Relaxed structures: C2/m BaBiO3(20-1) on 6H SiC(0001)A

2 cells of BaBiO3(20-1) on 8 of SiC(0001)A, with [1-12] along [11-20]; the film is strained by +0.2% and −0.2% in the plane and +0.1% along its normal. The learned potential PET-MAD placed the film on the substrate, for up to three pairs of terminations. DFT then relaxed up to 6 Å on each side of the interface, with the rest of the substrate held and the rest of the film rigid, and the same atoms of each slab alone.

The interface (20 Ba, 20 Bi, 72 C, 60 O and 72 Si atoms), relaxed in r2SCAN+rVV10:
244
Lattice="6.1485 0 0 0 10.6495 0 0 0 61.44" pbc="T T F"
Si 1.537 4.436 6.703
Si 4.611 9.761 6.703
C 4.613 0.781 7.627
C 0.095 3.606 7.63
C 2.977 3.601 7.625
C 1.539 6.105 7.627
C 3.17 8.93 7.63
C 6.051 8.926 7.625
C 1.538 0.886 7.752
C 4.612 6.211 7.752
Si 4.611 2.663 7.978
Si 1.537 7.988 7.978
Si 0.089 0.048 8.321
Si 2.987 0.052 8.321
Si 1.537 2.557 8.324
Si 3.163 5.373 8.321
Si 6.061 5.377 8.321
Si 4.611 7.882 8.324
C 4.616 2.662 10.029
C 1.542 7.987 10.029
C 1.539 2.667 10.204
C 0.008 5.324 10.199
C 3.074 5.32 10.201
C 4.613 7.992 10.204
C 3.083 10.648 10.199
C 6.148 10.645 10.201
Si 1.54 0.885 10.786
Si 4.615 0.898 10.756
Si 3.088 3.541 10.757
Si 6.14 3.546 10.755
Si 1.541 6.223 10.756
Si 4.615 6.21 10.786
Si 0.014 8.866 10.757
Si 3.066 8.87 10.755
C 1.537 0.887 12.655
C 4.611 0.887 12.655
C 0 3.55 12.655
C 3.074 3.55 12.655
C 1.537 6.212 12.655
C 4.611 6.212 12.655
C 0 8.875 12.655
C 3.074 8.875 12.655
Si 0 1.775 13.281
Si 3.074 1.775 13.281
Si 1.537 4.437 13.281
Si 4.611 4.437 13.281
Si 0 7.1 13.281
Si 3.074 7.1 13.281
Si 1.537 9.762 13.281
Si 4.611 9.762 13.281
C 0 1.775 15.166
C 3.074 1.775 15.166
C 1.537 4.437 15.166
C 4.611 4.437 15.166
C 0 7.1 15.166
C 3.074 7.1 15.166
C 1.537 9.762 15.166
C 4.611 9.762 15.166
Si 0 0 15.797
Si 3.074 0 15.797
Si 1.537 2.662 15.797
Si 4.611 2.662 15.797
Si 0 5.325 15.797
Si 3.074 5.325 15.797
Si 1.537 7.987 15.797
Si 4.611 7.987 15.797
C 0 0 17.688
C 3.074 0 17.688
C 1.537 2.662 17.688
C 4.611 2.662 17.688
C 0 5.325 17.688
C 3.074 5.325 17.688
C 1.537 7.987 17.688
C 4.611 7.987 17.688
Si 0 1.775 18.312
Si 3.074 1.775 18.312
Si 1.537 4.437 18.312
Si 4.611 4.437 18.312
Si 0 7.1 18.312
Si 3.074 7.1 18.312
Si 1.537 9.762 18.312
Si 4.611 9.762 18.312
C 0 1.775 20.198
C 3.074 1.775 20.198
C 1.537 4.437 20.198
C 4.611 4.437 20.198
C 0 7.1 20.198
C 3.074 7.1 20.198
C 1.537 9.762 20.198
C 4.611 9.762 20.198
Si 1.537 0.887 20.824
Si 4.611 0.887 20.824
Si 0 3.55 20.824
Si 3.074 3.55 20.824
Si 1.537 6.212 20.824
Si 4.611 6.212 20.824
Si 0 8.875 20.824
Si 3.074 8.875 20.824
C 1.537 0.887 22.709
C 4.611 0.887 22.709
C 0 3.55 22.709
C 3.074 3.55 22.709
C 1.537 6.212 22.709
C 4.611 6.212 22.709
C 0 8.875 22.709
C 3.074 8.875 22.709
Si 1.531 2.661 23.338
Si 4.593 2.67 23.294
Si 0.003 5.322 23.348
Si 3.085 5.336 23.314
Si 1.538 7.973 23.332
Si 4.622 7.993 23.381
Si 3.076 10.647 23.367
Si 6.146 10.645 23.373
C 4.522 2.696 25.119
C 1.494 2.668 25.235
C 0.023 5.301 25.249
C 3.125 5.368 25.164
C 1.562 7.929 25.187
C 4.66 8.003 25.337
C 3.076 10.639 25.304
C 6.139 10.648 25.32
Si 6.052 3.511 25.806
Si 3.004 3.644 25.796
Si 1.531 0.897 25.885
Si 4.591 0.982 25.861
Si 1.595 6.138 25.873
Si 4.664 6.208 25.899
Si 3.05 8.825 25.896
Si 0.119 8.839 25.959
C 4.604 1.713 27.626
C 5.566 3.183 27.578
C 2.729 4.091 27.686
C 2.579 8.568 27.701
C 1.561 0.942 27.777
C 1.836 5.708 27.758
C 4.76 6.214 27.801
C 0.798 8.557 27.794
Si 2.853 2.221 28.236
Si 4.461 4.453 28.373
Si 0.091 1.792 28.517
Si 0.238 6.858 28.513
Si 3.128 6.918 28.473
Si 1.814 9.926 28.655
O 4.46 4.134 30.007
O 0.198 1.943 30.104
O 0.067 6.923 30.119
O 3.116 6.937 30.096
O 2.234 10.126 30.197
Bi 3.832 1.997 30.623
Ba 1.133 4.537 30.61
Ba 4.559 8.991 30.855
O 2.515 2.848 32.002
Bi 4.006 5.806 32.295
Bi 1.063 0.823 32.427
O 2.053 5.547 33.012
O 4.073 7.695 33.236
O 5.616 10.124 33.157
Ba 1.149 7.88 33.773
O 2.426 10.489 33.778
O 0.554 2.137 34.005
Ba 4.112 2.401 33.99
O 5.167 4.916 33.967
Bi 0.968 4.221 34.824
Bi 4.201 9.542 34.799
O 4.393 0.854 36.032
O 2.935 3.412 36.046
O 1.319 6.179 36.032
O 6.009 8.737 36.046
Ba 1.066 0.615 36.161
Ba 4.14 5.94 36.161
O 5.843 3.421 36.611
O 2.769 8.746 36.611
Bi 4.172 2.42 37.453
Bi 1.097 7.745 37.453
O 2.512 1.399 38.292
O 5.586 6.723 38.292
Ba 1.128 4.229 38.743
Ba 4.202 9.553 38.743
O 5.413 1.431 38.857
O 3.947 3.986 38.868
O 2.339 6.756 38.857
O 0.873 9.311 38.868
Bi 1.127 0.664 39.968
Bi 4.201 5.989 39.968
O 1.377 2.663 41.062
O 6.067 5.221 41.075
O 4.452 7.988 41.062
O 2.993 10.546 41.075
Ba 4.198 2.424 41.191
Ba 1.124 7.749 41.191
O 2.827 5.229 41.641
O 5.901 10.554 41.641
Bi 1.156 4.228 42.482
Bi 4.23 9.553 42.482
O 5.645 3.207 43.321
O 2.571 8.532 43.321
Ba 1.187 0.713 43.773
Ba 4.261 6.037 43.773
O 4.006 0.47 43.898
O 2.398 3.239 43.886
O 0.932 5.795 43.898
O 5.472 8.564 43.886
Bi 4.259 2.472 44.998
Bi 1.185 7.797 44.998
O 6.126 1.705 46.105
O 4.51 4.472 46.091
O 3.052 7.029 46.105
O 1.436 9.796 46.091
Ba 1.183 4.233 46.22
Ba 4.257 9.557 46.22
O 2.886 1.713 46.67
O 5.96 7.038 46.67
Bi 1.214 0.712 47.512
Bi 4.288 6.037 47.512
O 2.629 5.016 48.351
O 5.703 10.341 48.351
Ba 4.319 2.521 48.802
Ba 1.245 7.846 48.802
O 0.99 2.279 48.927
O 5.53 5.048 48.916
O 4.064 7.603 48.927
O 2.456 10.373 48.916
Bi 1.269 4.29 50.028
Bi 4.284 9.584 50.012
O 1.383 6.315 51.045
O 4.376 1.01 51.123
Ba 1.198 0.742 51.197
O 3.073 3.568 51.219
O 6.04 8.913 51.402
Ba 4.439 5.946 51.458
O 2.808 9.005 51.586
O 6.093 3.389 51.758
Bi 1.332 7.846 52.538
Bi 4.351 2.473 52.593
O 2.367 1.673 53.422
O 2.849 6.858 53.494
O 5.962 6.878 53.496
Ba 1.52 4.566 53.676
O 5.535 0.97 53.757
Ba 4.404 9.013 53.751
O 4.177 3.967 53.906
O 1.409 9.464 54.131
Bi 1.168 0.729 54.813

The strained slab of C2/m BaBiO3(20-1) alone (20 Ba, 20 Bi and 60 O atoms), relaxed in r2SCAN+rVV10:
100
Lattice="6.1485 0 0 0 10.6495 0 0 0 38.4" pbc="T T F"
Bi 3.968 2.517 6.863
O 1.497 9.942 7.823
O 4.512 4.229 7.865
O 5.173 1.292 7.982
Ba 1.016 4.804 8.037
Ba 4.101 9.305 8.049
O 2.294 2.31 8.067
O 2.62 6.885 8.065
O 5.657 7.027 8.276
Bi 0.998 0.753 9.091
Bi 4.106 6.06 9.187
O 5.714 10.175 10.097
O 2.609 4.921 10.171
Ba 1.076 7.912 10.277
O 2.53 0.068 10.437
O 0.659 2.311 10.429
Ba 4.077 2.515 10.436
O 5.514 5.175 10.511
O 3.865 7.667 10.58
Bi 1.072 4.314 11.71
Bi 4.17 9.624 11.676
O 4.398 0.962 12.764
O 2.939 3.52 12.777
O 1.324 6.287 12.764
O 6.014 8.844 12.777
Ba 1.071 0.723 12.893
Ba 4.145 6.047 12.893
O 5.848 3.528 13.342
O 2.774 8.853 13.342
Bi 4.176 2.527 14.184
Bi 1.102 7.852 14.184
O 2.517 1.506 15.023
O 5.591 6.831 15.023
Ba 1.133 4.336 15.474
Ba 4.207 9.661 15.474
O 5.418 1.538 15.588
O 3.952 4.093 15.6
O 2.344 6.863 15.588
O 0.878 9.418 15.6
Bi 1.132 0.771 16.7
Bi 4.206 6.096 16.7
O 2.998 0.003 17.807
O 1.382 2.77 17.793
O 6.072 5.328 17.807
O 4.457 8.095 17.793
Ba 4.203 2.531 17.922
Ba 1.129 7.856 17.922
O 5.906 0.012 18.372
O 2.832 5.337 18.372
Bi 1.161 4.336 19.214
Bi 4.235 9.661 19.214
O 5.649 3.315 20.053
O 2.575 8.639 20.053
Ba 1.191 0.82 20.504
Ba 4.266 6.145 20.504
O 4.011 0.577 20.629
O 2.402 3.347 20.618
O 0.936 5.902 20.629
O 5.477 8.672 20.618
Bi 4.264 2.58 21.729
Bi 1.19 7.904 21.729
O 6.131 1.812 22.836
O 4.515 4.579 22.823
O 3.056 7.137 22.836
O 1.441 9.904 22.823
Ba 1.187 4.34 22.952
Ba 4.262 9.665 22.952
O 2.89 1.821 23.401
O 5.965 7.146 23.401
Bi 1.219 0.82 24.243
Bi 4.293 6.144 24.243
O 2.634 5.123 25.082
O 5.708 10.448 25.082
Ba 4.324 2.629 25.534
Ba 1.25 7.953 25.534
O 5.535 5.155 25.647
O 2.461 10.48 25.647
O 0.995 2.386 25.659
O 4.069 7.711 25.659
Bi 4.289 9.691 26.743
Bi 1.274 4.397 26.76
O 1.388 6.423 27.777
Ba 1.203 0.85 27.929
O 4.38 1.118 27.855
O 3.078 3.676 27.951
O 6.045 9.02 28.133
Ba 4.444 6.053 28.189
O 2.812 9.113 28.317
O 6.098 3.497 28.489
Bi 4.356 2.58 29.324
Bi 1.336 7.954 29.269
O 2.372 1.781 30.154
O 2.854 6.966 30.226
O 5.967 6.986 30.228
Ba 1.525 4.673 30.407
O 5.54 1.078 30.488
Ba 4.409 9.121 30.483
O 4.182 4.075 30.637
O 1.413 9.571 30.862
Bi 1.173 0.836 31.544

The interface (20 Ba, 20 Bi, 72 C, 60 O and 72 Si atoms), relaxed in r2SCAN+rVV10:
244
Lattice="6.1485 0 0 0 10.6495 0 0 0 61.44" pbc="T T F"
Si 3.073 5.323 6.776
Si 6.148 10.647 6.776
C 6.147 1.666 7.697
C 1.631 4.492 7.701
C 4.514 4.489 7.7
C 3.072 6.99 7.697
C 1.44 9.814 7.7
C 4.705 9.817 7.701
C 3.07 1.773 7.838
C 6.145 7.097 7.838
Si 6.147 3.549 8.046
Si 3.073 8.873 8.046
Si 1.619 0.934 8.395
Si 4.523 0.938 8.394
Si 3.071 3.45 8.395
Si 1.449 6.262 8.394
Si 4.694 6.259 8.395
Si 6.146 8.775 8.395
C 0 3.549 10.1
C 3.074 8.874 10.1
C 1.526 0.88 10.272
C 4.622 0.88 10.272
C 3.074 3.559 10.274
C 1.547 6.205 10.272
C 4.6 6.205 10.272
C 0 8.884 10.274
Si 1.525 2.667 10.84
Si 4.624 2.668 10.841
Si 0 5.311 10.841
Si 1.549 7.992 10.841
Si 4.6 7.992 10.84
Si 3.074 10.635 10.841
Si 3.074 5.323 10.875
Si 0 10.648 10.875
C 0 0 12.743
C 3.074 0 12.743
C 1.537 2.662 12.743
C 4.611 2.662 12.743
C 0 5.325 12.743
C 3.074 5.325 12.743
C 1.537 7.987 12.743
C 4.611 7.987 12.743
Si 1.537 0.887 13.367
Si 4.611 0.887 13.367
Si 0 3.55 13.367
Si 3.074 3.55 13.367
Si 1.537 6.212 13.367
Si 4.611 6.212 13.367
Si 0 8.875 13.367
Si 3.074 8.875 13.367
C 1.537 0.887 15.253
C 4.611 0.887 15.253
C 0 3.55 15.253
C 3.074 3.55 15.253
C 1.537 6.212 15.253
C 4.611 6.212 15.253
C 0 8.875 15.253
C 3.074 8.875 15.253
Si 0 1.775 15.879
Si 3.074 1.775 15.879
Si 1.537 4.437 15.879
Si 4.611 4.437 15.879
Si 0 7.1 15.879
Si 3.074 7.1 15.879
Si 1.537 9.762 15.879
Si 4.611 9.762 15.879
C 0 1.775 17.764
C 3.074 1.775 17.764
C 1.537 4.437 17.764
C 4.611 4.437 17.764
C 0 7.1 17.764
C 3.074 7.1 17.764
C 1.537 9.762 17.764
C 4.611 9.762 17.764
Si 0 0 18.395
Si 3.074 0 18.395
Si 1.537 2.662 18.395
Si 4.611 2.662 18.395
Si 0 5.325 18.395
Si 3.074 5.325 18.395
Si 1.537 7.987 18.395
Si 4.611 7.987 18.395
C 0 0 20.286
C 3.074 0 20.286
C 1.537 2.662 20.286
C 4.611 2.662 20.286
C 0 5.325 20.286
C 3.074 5.325 20.286
C 1.537 7.987 20.286
C 4.611 7.987 20.286
Si 0 1.775 20.91
Si 3.074 1.775 20.91
Si 1.537 4.437 20.91
Si 4.611 4.437 20.91
Si 0 7.1 20.91
Si 3.074 7.1 20.91
Si 1.537 9.762 20.91
Si 4.611 9.762 20.91
C 0 1.775 22.796
C 3.074 1.775 22.796
C 1.537 4.437 22.796
C 4.611 4.437 22.796
C 0 7.1 22.796
C 3.074 7.1 22.796
C 1.537 9.762 22.796
C 4.611 9.762 22.796
Si 1.538 0.887 23.43
Si 4.611 0.887 23.425
Si 0 3.553 23.421
Si 3.074 3.553 23.419
Si 1.536 6.21 23.417
Si 4.612 6.215 23.423
Si -0.001 8.872 23.415
Si 3.074 8.873 23.417
C 4.61 0.893 25.32
C 3.077 3.557 25.299
C 6.144 3.554 25.303
C 1.534 6.209 25.296
C 4.613 6.224 25.314
C 0.001 8.87 25.293
C 3.069 8.868 25.298
C 1.54 0.888 25.352
Si 1.539 2.705 25.912
Si 3.054 5.329 25.949
Si 4.611 8.014 25.91
Si 6.114 10.624 25.941
Si 4.608 2.672 25.98
Si 0.019 5.325 25.958
Si 1.533 7.968 25.965
Si 3.112 10.62 25.952
C 1.543 2.677 27.829
C 4.602 2.773 27.82
C 3.129 5.301 27.815
C 6.084 5.286 27.831
C 1.526 8.01 27.795
C 4.61 8.02 27.824
C 0.06 10.536 27.826
Si 1.545 0.859 27.919
C 3.027 10.528 27.857
Si 4.609 6.242 27.989
Si 0 3.562 28.516
Si 3.071 3.593 28.521
Si 3.028 8.738 28.549
Si 0.034 8.766 28.543
Bi 4.632 0.919 29.135
O 6.122 3.389 30.123
O 3.101 3.512 30.138
O 6.123 8.885 30.147
O 3.062 8.777 30.153
Ba 4.755 5.415 31.24
Ba 1.611 10.646 31.327
O 1.296 5.607 31.563
O 4.362 0.254 31.733
Bi 1.597 3.654 31.973
Bi 4.631 8.919 32.113
O 3.367 4.134 33.275
O 0.286 9.387 33.323
O 1.813 1.325 33.546
O 4.9 6.682 33.532
Ba 4.582 1.701 33.707
Ba 1.521 6.935 33.651
O 0.095 3.989 33.842
O 3.147 9.246 33.857
Bi 4.652 5.05 34.771
Bi 1.57 10.358 34.793
O 6.057 0.699 35.633
O 2.983 6.024 35.633
Ba 1.599 3.194 36.084
Ba 4.674 8.519 36.084
O 2.81 0.667 36.198
O 4.419 3.437 36.21
O 5.885 5.992 36.198
O 1.344 8.761 36.21
Bi 4.672 1.434 37.31
Bi 1.598 6.759 37.31
O 0.39 2.202 38.417
O 1.849 4.76 38.403
O 3.464 7.527 38.417
O 4.923 10.084 38.403
Ba 4.669 4.999 38.532
Ba 1.595 10.323 38.532
O 3.298 2.193 38.982
O 0.224 7.518 38.982
Bi 1.627 3.194 39.824
Bi 4.701 8.519 39.824
O 6.116 4.215 40.663
O 3.042 9.54 40.663
Ba 4.732 1.385 41.114
Ba 1.658 6.71 41.114
O 1.403 1.628 41.239
O 2.869 4.183 41.228
O 4.477 6.953 41.239
O 5.943 9.508 41.228
Bi 4.731 4.95 42.339
Bi 1.656 10.275 42.339
O 3.523 0.393 43.446
O 4.981 2.951 43.433
O 0.448 5.718 43.446
O 1.907 8.276 43.433
Ba 1.654 3.19 43.562
Ba 4.728 8.515 43.562
O 0.282 0.384 44.011
O 3.357 5.709 44.011
Bi 4.76 1.386 44.853
Bi 1.685 6.71 44.853
O 3.1 2.407 45.692
O 0.026 7.732 45.692
Ba 4.79 4.902 46.144
Ba 1.716 10.226 46.144
O 6.002 2.375 46.257
O 1.461 5.144 46.269
O 2.927 7.699 46.257
O 4.535 10.469 46.269
Bi 1.715 3.142 47.369
Bi 4.789 8.466 47.369
O 1.966 1.142 48.462
O 3.581 3.909 48.476
O 5.04 6.467 48.462
O 0.507 9.234 48.476
Ba 4.786 1.381 48.591
Ba 1.712 6.706 48.591
O 0.341 3.901 49.041
O 3.415 9.225 49.041
Bi 4.84 4.918 49.842
Bi 1.765 10.212 49.892
O 0.113 0.575 50.765
O 3.034 5.881 50.755
Ba 1.857 2.969 51.062
O 0.017 6.065 51.072
O 3.093 0.501 51.25
O 1.524 8.563 51.233
O 4.644 3.495 51.292
Ba 4.808 8.556 51.37
Bi 1.71 6.621 52.271
Bi 4.978 1.319 52.607
O 1.618 4.641 53.192
O 3.312 7.342 53.281
Ba 4.836 5.239 53.433
O 0.997 1.784 53.492
O 0.314 7.37 53.533
O 5.129 10.126 53.466
Ba 1.621 9.755 53.645
O 3.79 2.825 54.265
Bi 1.856 3.194 54.727

The strained slab of C2/m BaBiO3(20-1) alone (20 Ba, 20 Bi and 60 O atoms), relaxed in r2SCAN+rVV10:
100
Lattice="6.1485 0 0 0 10.6495 0 0 0 38.4" pbc="T T F"
Bi 4.546 1.457 6.81
O 2.619 1.829 7.295
Ba 4.755 5.513 7.929
O 6.064 7.91 7.998
O 5.411 2.852 8.053
O 1.267 5.177 8.09
Ba 1.559 10.067 8.119
O 4.777 0.001 8.322
O 3.063 7.953 8.258
Bi 1.413 3.339 8.947
Bi 4.676 8.67 9.249
O 1.736 1.18 10.249
Ba 1.576 6.758 10.186
O 3.3 4.152 10.269
O 4.855 6.75 10.321
O 0.212 9.255 10.449
Ba 4.533 1.669 10.469
O 0.137 4.074 10.758
O 3.363 9.447 10.759
Bi 4.623 5.081 11.645
Bi 1.546 10.388 11.692
O 6.057 0.766 12.495
O 2.982 6.091 12.495
Ba 1.599 3.261 12.946
Ba 4.673 8.586 12.946
O 2.81 0.734 13.06
O 4.418 3.503 13.072
O 5.884 6.059 13.06
O 1.344 8.828 13.072
Bi 4.671 1.501 14.172
Bi 1.597 6.826 14.172
O 0.389 2.269 15.279
O 1.848 4.827 15.265
O 3.464 7.593 15.279
O 4.922 10.151 15.265
Ba 4.669 5.066 15.394
Ba 1.594 10.39 15.394
O 3.298 2.26 15.844
O 0.223 7.585 15.844
Bi 1.626 3.261 16.686
Bi 4.7 8.586 16.686
O 6.115 4.282 17.525
O 3.041 9.607 17.525
Ba 4.731 1.452 17.976
Ba 1.657 6.777 17.976
O 1.402 1.695 18.101
O 2.868 4.25 18.09
O 4.476 7.019 18.101
O 5.942 9.575 18.09
Bi 4.73 5.017 19.201
Bi 1.656 10.342 19.201
O 3.522 0.46 20.308
O 4.981 3.018 20.295
O 0.448 5.785 20.308
O 1.906 8.343 20.295
Ba 1.653 3.257 20.424
Ba 4.727 8.582 20.424
O 0.282 0.451 20.873
O 3.356 5.776 20.873
Bi 4.759 1.452 21.715
Bi 1.685 6.777 21.715
O 3.099 2.474 22.554
O 0.025 7.798 22.554
Ba 4.79 4.968 23.006
Ba 1.715 10.293 23.006
O 6.001 2.441 23.119
O 1.461 5.211 23.131
O 2.927 7.766 23.119
O 4.535 10.536 23.131
Bi 1.714 3.208 24.231
Bi 4.788 8.533 24.231
O 1.965 1.209 25.324
O 3.58 3.976 25.338
O 5.039 6.534 25.324
O 0.506 9.301 25.338
Ba 4.786 1.448 25.453
Ba 1.711 6.773 25.453
O 0.34 3.967 25.903
O 3.414 9.292 25.903
Bi 4.839 4.984 26.704
Bi 1.764 10.279 26.754
O 0.112 0.642 27.627
O 3.034 5.947 27.617
Ba 1.856 3.035 27.924
O 0.016 6.132 27.935
O 3.092 0.568 28.112
O 1.523 8.629 28.095
O 4.644 3.562 28.154
Ba 4.808 8.623 28.232
Bi 1.71 6.688 29.133
Bi 4.977 1.386 29.469
O 1.617 4.708 30.054
O 3.312 7.409 30.143
Ba 4.836 5.306 30.295
O 5.128 10.193 30.328
O 0.997 1.851 30.354
O 0.313 7.437 30.395
Ba 1.62 9.822 30.507
O 3.79 2.892 31.127
Bi 1.855 3.261 31.589

The interface (20 Ba, 20 Bi, 72 C, 60 O and 72 Si atoms), relaxed in r2SCAN+rVV10:
244
Lattice="6.1485 0 0 0 10.6495 0 0 0 61.44" pbc="T T F"
Si 1.537 4.436 6.755
Si 4.611 9.761 6.755
C 4.613 0.781 7.679
C 0.095 3.606 7.681
C 2.977 3.601 7.677
C 1.539 6.105 7.679
C 3.17 8.93 7.681
C 6.051 8.926 7.677
C 1.538 0.886 7.803
C 4.612 6.211 7.803
Si 4.611 2.663 8.03
Si 1.537 7.988 8.03
Si 0.089 0.048 8.373
Si 2.987 0.052 8.373
Si 1.537 2.557 8.376
Si 3.163 5.373 8.373
Si 6.061 5.377 8.373
Si 4.611 7.882 8.376
C 4.616 2.662 10.081
C 1.542 7.987 10.081
C 1.539 2.667 10.256
C 0.008 5.324 10.25
C 3.074 5.32 10.253
C 4.613 7.992 10.256
C 3.083 10.648 10.25
C 6.148 10.645 10.253
Si 1.54 0.885 10.837
Si 4.615 0.898 10.807
Si 3.088 3.541 10.809
Si 6.14 3.546 10.807
Si 1.541 6.223 10.807
Si 4.615 6.21 10.837
Si 0.014 8.866 10.809
Si 3.066 8.87 10.807
C 1.537 0.887 12.707
C 4.611 0.887 12.707
C 0 3.55 12.707
C 3.074 3.55 12.707
C 1.537 6.212 12.707
C 4.611 6.212 12.707
C 0 8.875 12.707
C 3.074 8.875 12.707
Si 0 1.775 13.333
Si 3.074 1.775 13.333
Si 1.537 4.437 13.333
Si 4.611 4.437 13.333
Si 0 7.1 13.333
Si 3.074 7.1 13.333
Si 1.537 9.762 13.333
Si 4.611 9.762 13.333
C 0 1.775 15.218
C 3.074 1.775 15.218
C 1.537 4.437 15.218
C 4.611 4.437 15.218
C 0 7.1 15.218
C 3.074 7.1 15.218
C 1.537 9.762 15.218
C 4.611 9.762 15.218
Si 0 0 15.849
Si 3.074 0 15.849
Si 1.537 2.662 15.849
Si 4.611 2.662 15.849
Si 0 5.325 15.849
Si 3.074 5.325 15.849
Si 1.537 7.987 15.849
Si 4.611 7.987 15.849
C 0 0 17.74
C 3.074 0 17.74
C 1.537 2.662 17.74
C 4.611 2.662 17.74
C 0 5.325 17.74
C 3.074 5.325 17.74
C 1.537 7.987 17.74
C 4.611 7.987 17.74
Si 0 1.775 18.364
Si 3.074 1.775 18.364
Si 1.537 4.437 18.364
Si 4.611 4.437 18.364
Si 0 7.1 18.364
Si 3.074 7.1 18.364
Si 1.537 9.762 18.364
Si 4.611 9.762 18.364
C 0 1.775 20.25
C 3.074 1.775 20.25
C 1.537 4.437 20.25
C 4.611 4.437 20.25
C 0 7.1 20.25
C 3.074 7.1 20.25
C 1.537 9.762 20.25
C 4.611 9.762 20.25
Si 1.537 0.887 20.876
Si 4.611 0.887 20.876
Si 0 3.55 20.876
Si 3.074 3.55 20.876
Si 1.537 6.212 20.876
Si 4.611 6.212 20.876
Si 0 8.875 20.876
Si 3.074 8.875 20.876
C 1.537 0.887 22.761
C 4.611 0.887 22.761
C 0 3.55 22.761
C 3.074 3.55 22.761
C 1.537 6.212 22.761
C 4.611 6.212 22.761
C 0 8.875 22.761
C 3.074 8.875 22.761
Si 0 0 23.39
Si 3.074 -0.001 23.392
Si 1.536 2.663 23.377
Si 4.613 2.658 23.387
Si 0.003 5.326 23.401
Si 3.071 5.329 23.399
Si 1.537 7.984 23.396
Si 4.611 7.989 23.39
C 0.005 0.007 25.277
C 3.07 0.002 25.28
C 1.537 2.666 25.276
C 4.614 2.657 25.265
C 0.001 5.326 25.309
C 3.071 5.332 25.301
C 1.537 7.985 25.273
C 4.612 7.995 25.299
Si 1.538 0.901 25.889
Si 4.611 0.866 25.93
Si 0.008 3.536 25.902
Si 3.068 3.543 25.885
Si 4.61 6.229 25.91
Si 3.079 8.884 25.927
Si 6.144 8.889 25.918
Si 1.536 6.224 25.971
C 1.541 0.932 27.806
C 4.609 0.912 27.76
C 6.086 3.441 27.807
C 3.144 3.457 27.761
C 1.53 6.322 27.827
C 0.065 8.867 27.787
C 3.006 8.853 27.805
C 4.611 6.234 27.857
Si 4.614 4.415 27.995
Si 1.537 9.8 28.037
Si 3.132 1.709 28.481
Si 6.093 1.671 28.5
Si 0.011 7.172 28.527
Si 3.052 7.151 28.533
Bi 1.556 4.417 29.103
O 0.039 1.722 30.115
O 3.046 1.869 30.084
O 3.067 7.034 30.142
O 6.126 7.121 30.133
Ba 4.683 5.31 31.343
Ba 1.694 10.537 31.258
O 4.387 10.33 31.564
O 1.338 5.042 31.713
Bi 4.685 1.636 31.952
Bi 1.567 7.029 32.102
O 0.295 1.171 33.269
O 3.361 6.574 33.331
O 1.831 9.264 33.542
O 4.896 3.972 33.552
Ba 1.515 3.604 33.702
Ba 4.604 9.016 33.658
O 3.171 1.312 33.825
O 0.079 6.695 33.837
Bi 1.586 0.255 34.77
Bi 4.652 5.593 34.794
O 2.992 4.606 35.631
O 6.067 9.931 35.631
Ba 4.683 2.111 36.082
Ba 1.609 7.436 36.082
O 1.354 1.869 36.207
O 5.894 4.638 36.196
O 4.428 7.193 36.207
O 2.82 9.963 36.196
Bi 1.607 3.871 37.307
Bi 4.681 9.196 37.307
O 4.932 0.545 38.401
O 3.473 3.103 38.414
O 1.858 5.87 38.401
O 0.399 8.428 38.414
Ba 1.604 0.306 38.53
Ba 4.679 5.631 38.53
O 0.233 3.112 38.98
O 3.308 8.437 38.98
Bi 4.71 2.111 39.822
Bi 1.636 7.436 39.822
O 3.051 1.09 40.66
O 6.125 6.414 40.66
Ba 1.667 3.92 41.112
Ba 4.741 9.245 41.112
O 5.952 1.122 41.225
O 4.486 3.677 41.237
O 2.878 6.447 41.225
O 1.412 9.002 41.237
Bi 1.665 0.355 42.337
Bi 4.74 5.68 42.337
O 1.916 2.354 43.431
O 0.458 4.912 43.444
O 4.99 7.679 43.431
O 3.532 10.237 43.444
Ba 4.737 2.115 43.559
Ba 1.663 7.44 43.559
O 3.366 4.921 44.009
O 0.292 10.245 44.009
Bi 1.694 3.92 44.851
Bi 4.769 9.244 44.851
O 0.035 2.898 45.69
O 3.109 8.223 45.69
Ba 1.725 0.404 46.141
Ba 4.8 5.729 46.141
O 4.545 0.161 46.267
O 2.936 2.931 46.255
O 1.47 5.486 46.267
O 6.011 8.255 46.255
Bi 4.798 2.163 47.367
Bi 1.724 7.488 47.367
O 0.516 1.396 48.474
O 5.049 4.163 48.46
O 3.59 6.721 48.474
O 1.975 9.488 48.46
Ba 1.721 3.924 48.589
Ba 4.795 9.248 48.589
O 3.424 1.405 49.039
O 0.35 6.729 49.039
Bi 1.775 0.387 49.84
Bi 4.848 5.742 49.89
O 3.196 4.73 50.763
O 6.118 10.074 50.753
Ba 4.941 2.337 51.06
O 3.1 9.89 51.07
O 0.028 4.804 51.248
O 4.607 7.392 51.23
O 1.579 1.81 51.29
Ba 1.743 7.398 51.368
Bi 4.794 9.333 52.269
Bi 1.913 3.986 52.605
O 4.701 0.664 53.19
O 0.247 8.613 53.279
Ba 1.771 0.066 53.431
O 4.081 3.521 53.489
O 2.064 5.828 53.463
O 3.397 8.584 53.531
Ba 4.704 6.2 53.642
O 0.725 2.48 54.263
Bi 4.939 2.111 54.725
